Relaxed structures: GaAs/AlAs0.3125P0.6875 on GaAs(110)

Each layer is strained to the substrate's lattice, and an alloy is one quasirandom cell.

A superlattice of the two layers (Al32As42Ga32P22), relaxed in r2SCAN:
128
Lattice="7.9917 0 0 0 11.302 0 0 0 31.419" pbc="T T T"
Ga 0.001 5.679 0.945
Ga 0.003 0.022 0.974
Ga 3.993 0.024 0.954
As 1.998 4.244 0.966
As 5.994 4.242 0.984
Ga 3.995 5.677 0.966
As 1.998 9.893 0.975
As 5.994 9.892 0.961
As 3.997 1.43 2.967
As 7.991 1.431 2.979
Ga 1.997 2.851 2.981
Ga 5.994 2.853 2.995
As 3.997 7.079 2.976
As 7.991 7.078 2.963
Ga 1.998 8.496 2.984
Ga 5.993 8.5 2.978
Ga 0 0.017 4.976
Ga 3.995 0.018 4.97
As 1.998 4.255 4.982
As 5.994 4.256 4.991
Ga 0 5.67 4.971
Ga 3.996 5.669 4.977
As 1.998 9.904 4.983
As 5.994 9.905 4.98
As 0 1.426 6.976
As 3.996 1.425 6.976
Ga 1.998 2.84 6.979
Ga 5.994 2.839 6.983
As 0 7.08 6.976
As 3.995 7.081 6.976
Ga 1.998 8.494 6.983
Ga 5.993 8.494 6.982
Ga 0 0.015 8.975
Ga 3.995 0.016 8.981
As 1.998 4.254 8.977
As 5.993 4.255 8.976
Ga 0 5.668 8.979
Ga 3.996 5.667 8.974
As 1.998 9.903 8.985
As 5.994 9.903 8.985
As 0 1.432 10.968
As 3.995 1.431 10.98
Ga 1.997 2.846 10.978
Ga 5.994 2.845 10.974
As 0 7.075 10.985
As 3.995 7.075 10.973
Ga 1.998 8.489 10.986
Ga 5.993 8.489 10.987
Ga 0 0.015 12.958
Ga 3.995 0.016 12.979
As 1.998 4.251 12.986
As 5.993 4.253 12.976
Ga 0 5.674 12.995
Ga 3.996 5.673 12.976
As 1.997 9.903 12.985
As 5.994 9.904 12.988
As 3.997 1.393 15
As 7.99 1.393 14.968
Ga 1.995 2.818 14.975
Ga 5.996 2.821 14.96
As 3.997 7.099 14.969
As 7.991 7.096 15.003
Ga 2 8.522 15.011
Ga 5.992 8.526 15.017
As 5.996 4.242 16.948
Al 3.995 5.655 16.939
Al 0.003 11.222 16.932
As 1.996 4.243 16.967
Al 0.001 5.681 17.005
P 1.998 9.897 16.957
P 5.994 9.896 16.971
Al 3.992 11.247 16.994
As 0.009 1.377 18.9
P 3.986 1.371 18.913
Al 5.95 2.748 18.883
Al 2.041 2.788 18.935
P 0.008 7.101 18.919
As 3.989 7.103 18.906
Al 1.957 8.504 18.891
Al 6.036 8.492 18.903
P 1.997 4.233 20.835
As 5.995 4.237 20.824
Al 0.043 5.659 20.831
P 1.999 9.888 20.834
P 5.993 9.887 20.836
Al 3.996 11.252 20.833
Al 3.954 5.631 20.869
Al 0 11.227 20.869
P 0.008 1.377 22.745
P 3.989 1.376 22.746
Al 5.998 2.718 22.743
Al 1.994 2.753 22.712
P 0.007 7.096 22.744
P 3.989 7.097 22.742
Al 2.002 8.461 22.746
Al 5.99 8.453 22.741
Al 3.995 5.671 24.635
Al 0.006 11.237 24.635
As 1.996 4.237 24.666
As 5.996 4.236 24.665
Al 0.002 5.698 24.676
P 1.998 9.89 24.657
P 5.994 9.888 24.657
Al 3.99 11.262 24.673
As 0.007 1.375 26.622
P 3.988 1.37 26.611
Al 2.041 2.792 26.647
Al 5.95 2.756 26.613
P 0.007 7.101 26.608
As 3.99 7.103 26.62
Al 1.957 8.509 26.599
Al 6.036 8.501 26.604
P 1.997 4.235 28.543
Al 0.043 5.653 28.52
P 1.998 9.888 28.542
P 5.994 9.888 28.54
Al 3.995 11.254 28.538
As 5.995 4.241 28.552
Al 3.953 5.626 28.585
Al 0 11.229 28.599
P 3.988 1.405 30.432
Al 1.995 2.767 30.423
P 0.008 7.077 30.427
Al 2 8.425 30.424
Al 5.991 8.413 30.41
P 0.008 1.404 30.464
Al 5.996 2.728 30.471
P 3.988 7.076 30.461
